Relaxed structures: P-3m1 Nd2O3(01-11) on P2/c ScTaO4(010)

3 cells of Nd2O3(01-11) on 3 of ScTaO4(010), with [11-2-3] along [101]; the film is strained by −2.1% and −4.7% in the plane and +5.5% along its normal. The learned potential PET-MAD placed the film on the substrate, for up to three pairs of terminations. DFT then relaxed up to 6 Å on each side of the interface, with the rest of the substrate held and the rest of the film rigid, and the same atoms of each slab alone.

The interface (42 Nd, 159 O, 24 Sc and 24 Ta atoms), relaxed in r2SCAN+rVV10:
249
Lattice="-4.6735 5.1068 0 -9.7366 -5.1068 0 0 0 57.6" pbc="T T F"
O -8.445 -2.82 6.971
O -10.849 0.28 6.971
O -6.046 0.28 6.971
O -1.242 0.28 6.971
O -8.315 2.287 6.971
O -3.511 2.287 6.971
Sc -9.647 -1.269 7.58
Sc -4.843 -1.269 7.58
Sc -4.713 3.837 7.58
Ta -7.312 -3.825 8.058
Ta -7.182 1.281 8.058
Ta -2.379 1.281 8.058
O -10.997 -2.278 8.591
O -6.194 -2.278 8.591
O -13.099 -0.264 8.595
O -8.296 -0.264 8.595
O -3.493 -0.264 8.595
O -6.064 2.829 8.591
O -8.347 -2.838 9.742
O -10.941 0.292 9.744
O -6.137 0.292 9.744
O -1.334 0.292 9.744
O -8.217 2.269 9.742
O -3.414 2.269 9.742
Ta -12.041 -1.275 10.203
Ta -7.237 -1.275 10.203
Ta -2.434 -1.275 10.203
Sc -9.704 -3.831 10.962
Sc -9.574 1.276 10.962
Sc -4.771 1.276 10.962
O -10.798 -2.083 11.359
O -5.994 -2.083 11.359
O -13.287 -0.47 11.36
O -8.484 -0.47 11.36
O -3.68 -0.47 11.36
O -5.864 3.024 11.359
O -8.549 -3.035 12.636
O -10.729 0.482 12.636
O -5.926 0.482 12.636
O -1.123 0.482 12.636
O -8.419 2.072 12.636
O -3.616 2.072 12.636
Sc -9.639 -1.277 12.992
Sc -4.836 -1.277 12.992
Sc -4.706 3.83 12.992
Ta -7.302 -3.83 13.816
Ta -7.173 1.277 13.816
Ta -2.369 1.277 13.816
O -11.017 -2.226 14.225
O -6.214 -2.226 14.225
O -13.064 -0.328 14.225
O -8.261 -0.328 14.225
O -3.458 -0.328 14.225
O -6.084 2.881 14.225
O -8.326 -2.881 15.422
O -10.952 0.328 15.422
O -6.149 0.328 15.422
O -1.346 0.328 15.422
O -8.196 2.226 15.422
O -3.393 2.226 15.422
Ta -12.041 -1.277 15.831
Ta -7.237 -1.277 15.831
Ta -2.434 -1.277 15.831
Sc -9.704 -3.83 16.655
Sc -9.574 1.277 16.655
Sc -4.771 1.277 16.655
O -10.794 -2.072 17.011
O -5.991 -2.072 17.011
O -13.288 -0.482 17.011
O -8.484 -0.482 17.011
O -3.681 -0.482 17.011
O -5.861 3.035 17.011
O -8.549 -3.035 18.312
O -10.729 0.482 18.312
O -5.926 0.482 18.312
O -1.123 0.482 18.312
O -8.419 2.072 18.312
O -3.616 2.072 18.312
Sc -9.639 -1.277 18.667
Sc -4.836 -1.277 18.667
Sc -4.706 3.83 18.667
Ta -7.302 -3.83 19.492
Ta -7.173 1.277 19.492
Ta -2.369 1.277 19.492
O -11.017 -2.226 19.9
O -6.214 -2.226 19.9
O -13.064 -0.328 19.9
O -8.261 -0.328 19.9
O -3.458 -0.328 19.9
O -6.084 2.881 19.9
O -8.326 -2.881 21.097
O -10.952 0.328 21.097
O -6.149 0.328 21.097
O -1.346 0.328 21.097
O -8.196 2.226 21.097
O -3.393 2.226 21.097
Ta -12.041 -1.277 21.506
Ta -7.237 -1.277 21.506
Ta -2.434 -1.277 21.506
Sc -9.704 -3.83 22.331
Sc -9.574 1.277 22.331
Sc -4.771 1.277 22.331
O -10.794 -2.072 22.686
O -5.991 -2.072 22.686
O -13.288 -0.482 22.686
O -8.484 -0.482 22.686
O -3.681 -0.482 22.686
O -5.861 3.035 22.686
O -8.485 -3.045 23.947
O -3.55 2.103 23.919
O -10.756 0.437 23.988
O -1.063 0.427 23.993
O -5.977 0.53 23.955
O -8.446 2.157 23.977
Sc -9.615 -1.309 24.278
Sc -4.927 -1.25 24.377
Sc -4.644 3.839 24.403
Ta -2.384 1.227 25.086
Ta -7.192 1.39 25.149
Ta -11.946 1.276 25.172
O -10.972 -2.252 25.495
O -8.454 -0.17 25.504
O -3.627 -0.155 25.555
O -6.11 -2.374 25.661
O -13.105 -0.251 25.732
O -5.914 2.787 25.698
O -8.502 -2.746 26.622
O -6.311 0.163 26.57
O -3.225 2.147 26.676
O -1.253 0.114 26.84
O -8.044 2.312 26.836
O -11.048 0.357 27.001
Ta -11.734 -1.504 27.227
Ta -7.699 -1.051 27.199
Sc -4.639 0.897 27.289
Ta -6.768 3.689 27.638
Sc -9.233 -4.267 27.725
Sc -9.718 1.797 27.847
O -3.802 -0.625 28.203
O -6.538 -1.949 28.304
O -10.73 -2.49 28.425
O -13.109 -1.014 28.403
O -5.745 2.193 28.383
O -8.659 -0.084 28.452
O -1.661 -0.742 29.475
O -8.456 -3.93 29.57
O -9.47 2.27 29.794
Nd -7.129 -2.346 30.605
Nd -12.089 -0.871 30.645
Nd -3.903 -0.733 30.628
Nd -10.513 -3.891 30.701
Nd -5.436 2.463 30.737
O -3.128 1.753 30.934
O -6.217 0.01 30.967
O -9.663 -1.633 31.149
Nd -8.677 0.619 31.113
O -11.007 0.867 31.647
O -4.386 4.354 31.633
O -7.496 2.62 31.704
O -10.596 -3.721 32.932
O -7.315 -1.973 32.888
O -4.041 -0.322 32.902
O -8.664 0.606 33.614
Nd -9.513 -1.838 33.665
Nd -6.181 -0.139 33.675
Nd -3.009 1.588 33.703
O -11.915 -1.111 33.918
O -5.383 2.292 33.887
Nd -11.092 1.286 33.985
Nd -7.771 2.988 34.019
Nd -4.558 4.679 34.004
O -8.536 -3.669 34.842
O -5.26 -2.003 34.848
O -2.029 -0.267 34.861
O -9.688 -1.381 35.948
O -6.443 0.322 35.948
O -3.197 2.024 35.948
Nd -11.858 -1.244 36.76
Nd -8.613 0.458 36.76
Nd -5.367 2.161 36.76
O -10.992 1.183 36.936
O -7.746 2.885 36.936
O -4.501 4.588 36.936
Nd -8.701 -3.2 37.105
Nd -5.456 -1.498 37.105
Nd -2.21 0.204 37.105
O -10.871 -3.062 37.92
O -7.626 -1.36 37.92
O -4.38 0.342 37.92
O -12.031 -0.825 39.014
O -8.786 0.877 39.014
O -5.54 2.579 39.014
Nd -10.956 1.014 39.827
Nd -7.71 2.716 39.827
Nd -4.465 4.418 39.827
O -8.661 -3.368 40.003
O -5.416 -1.666 40.003
O -2.17 0.036 40.003
Nd -11.044 -2.645 40.172
Nd -7.799 -0.943 40.172
Nd -4.553 0.76 40.172
O -9.969 -0.804 40.986
O -6.723 0.898 40.986
O -3.478 2.6 40.986
O -11.129 1.433 42.081
O -7.883 3.135 42.081
O -4.638 4.837 42.081
Nd -8.625 -3.537 42.894
Nd -5.38 -1.835 42.894
Nd -2.134 -0.133 42.894
O -11.004 -2.813 43.069
O -7.759 -1.11 43.069
O -4.513 0.592 43.069
Nd -10.142 -0.387 43.239
Nd -6.896 1.315 43.239
Nd -3.651 3.017 43.239
O -12.312 -0.249 44.053
O -9.066 1.453 44.053
O -5.821 3.156 44.053
O -8.789 -3.085 45.218
O -5.543 -1.383 45.218
O -2.297 0.319 45.218
Nd -10.953 -2.902 46.073
Nd -7.707 -1.2 46.073
Nd -4.462 0.502 46.073
O -10.114 -0.488 46.323
O -6.868 1.214 46.323
O -3.623 2.916 46.323
Nd -12.524 0.197 46.422
Nd -9.279 1.899 46.422
Nd -6.033 3.601 46.422
O -10.014 -4.724 47.29
O -6.769 -3.022 47.29
O -3.523 -1.319 47.29
O -11.141 -2.473 48.342
O -7.896 -0.77 48.342
O -4.65 0.932 48.342
Nd -10.053 -0.605 49.189
Nd -6.808 1.097 49.189
Nd -3.562 2.8 49.189
O -12.438 0.033 49.375
O -9.192 1.735 49.375
O -5.947 3.438 49.375
Nd -10.216 -4.269 49.633
Nd -6.971 -2.567 49.633
Nd -3.725 -0.864 49.633
O -9.162 -2.33 50.376
O -5.916 -0.628 50.376
O -2.671 1.074 50.376

The strained slab of P-3m1 Nd2O3(01-11) alone (42 Nd and 63 O atoms), relaxed in r2SCAN+rVV10:
105
Lattice="-4.6735 5.1068 0 -9.7366 -5.1068 0 0 0 34.56" pbc="T T F"
O -12.836 0.753 7.204
O -9.583 2.451 7.202
O -6.343 4.16 7.164
Nd -3.827 -0.776 7.948
Nd -10.326 -4.18 7.951
Nd -7.074 -2.477 7.956
O -9.541 -1.634 8.244
O -6.29 0.068 8.214
O -3.048 1.77 8.216
Nd -5.444 2.426 8.341
Nd -11.938 -0.978 8.403
Nd -8.686 0.722 8.404
O -10.834 0.866 9.18
O -7.565 2.568 9.173
O -4.358 4.251 9.174
O -10.53 -3.713 10.215
O -7.279 -2.004 10.219
O -4.036 -0.305 10.21
Nd -9.438 -1.846 11
Nd -6.187 -0.134 11.009
Nd -2.954 1.565 11.006
O -11.861 -1.126 11.103
O -8.61 0.58 11.105
O -5.367 2.278 11.168
Nd -11.022 1.292 11.406
Nd -7.772 2.994 11.404
Nd -4.538 4.691 11.405
O -8.496 -3.667 12.21
O -5.247 -1.961 12.211
O -2.01 -0.253 12.21
O -9.662 -1.373 13.299
O -6.417 0.329 13.299
O -3.171 2.031 13.299
Nd -11.832 -1.237 14.112
Nd -8.586 0.466 14.112
Nd -5.341 2.168 14.112
O -10.965 1.19 14.288
O -7.72 2.893 14.288
O -4.474 4.595 14.288
Nd -8.675 -3.193 14.457
Nd -5.429 -1.491 14.457
Nd -2.184 0.211 14.457
O -10.845 -3.055 15.271
O -7.599 -1.353 15.271
O -4.354 0.35 15.271
O -12.005 -0.818 16.366
O -8.76 0.884 16.366
O -5.514 2.587 16.366
Nd -10.929 1.021 17.178
Nd -7.684 2.723 17.178
Nd -4.438 4.426 17.178
O -8.635 -3.361 17.354
O -5.389 -1.659 17.354
O -2.144 0.044 17.354
Nd -11.018 -2.638 17.523
Nd -7.772 -0.935 17.523
Nd -4.527 0.767 17.523
O -9.942 -0.797 18.338
O -6.697 0.905 18.338
O -3.451 2.607 18.338
O -11.103 1.44 19.432
O -7.857 3.142 19.432
O -4.612 4.844 19.432
Nd -8.599 -3.53 20.245
Nd -5.353 -1.828 20.245
Nd -2.108 -0.126 20.245
O -10.978 -2.805 20.421
O -7.732 -1.103 20.421
O -4.487 0.599 20.421
Nd -10.116 -0.38 20.59
Nd -6.87 1.322 20.59
Nd -3.624 3.025 20.59
O -12.285 -0.242 21.404
O -9.04 1.461 21.404
O -5.794 3.163 21.404
O -8.762 -3.078 22.57
O -5.517 -1.376 22.57
O -2.271 0.327 22.57
Nd -10.926 -2.895 23.424
Nd -7.681 -1.193 23.424
Nd -4.435 0.509 23.424
O -10.088 -0.481 23.675
O -6.842 1.221 23.675
O -3.596 2.923 23.675
Nd -12.498 0.204 23.774
Nd -9.253 1.906 23.774
Nd -6.007 3.608 23.774
O -9.988 -4.717 24.642
O -6.742 -3.014 24.642
O -3.497 -1.312 24.642
O -11.115 -2.465 25.693
O -7.87 -0.763 25.693
O -4.624 0.939 25.693
Nd -10.027 -0.598 26.54
Nd -6.781 1.105 26.54
Nd -3.536 2.807 26.54
O -12.411 0.04 26.726
O -9.166 1.742 26.726
O -5.92 3.445 26.726
Nd -10.19 -4.262 26.985
Nd -6.944 -2.559 26.985
Nd -3.699 -0.857 26.985
O -9.135 -2.323 27.727
O -5.89 -0.621 27.727
O -2.644 1.081 27.727
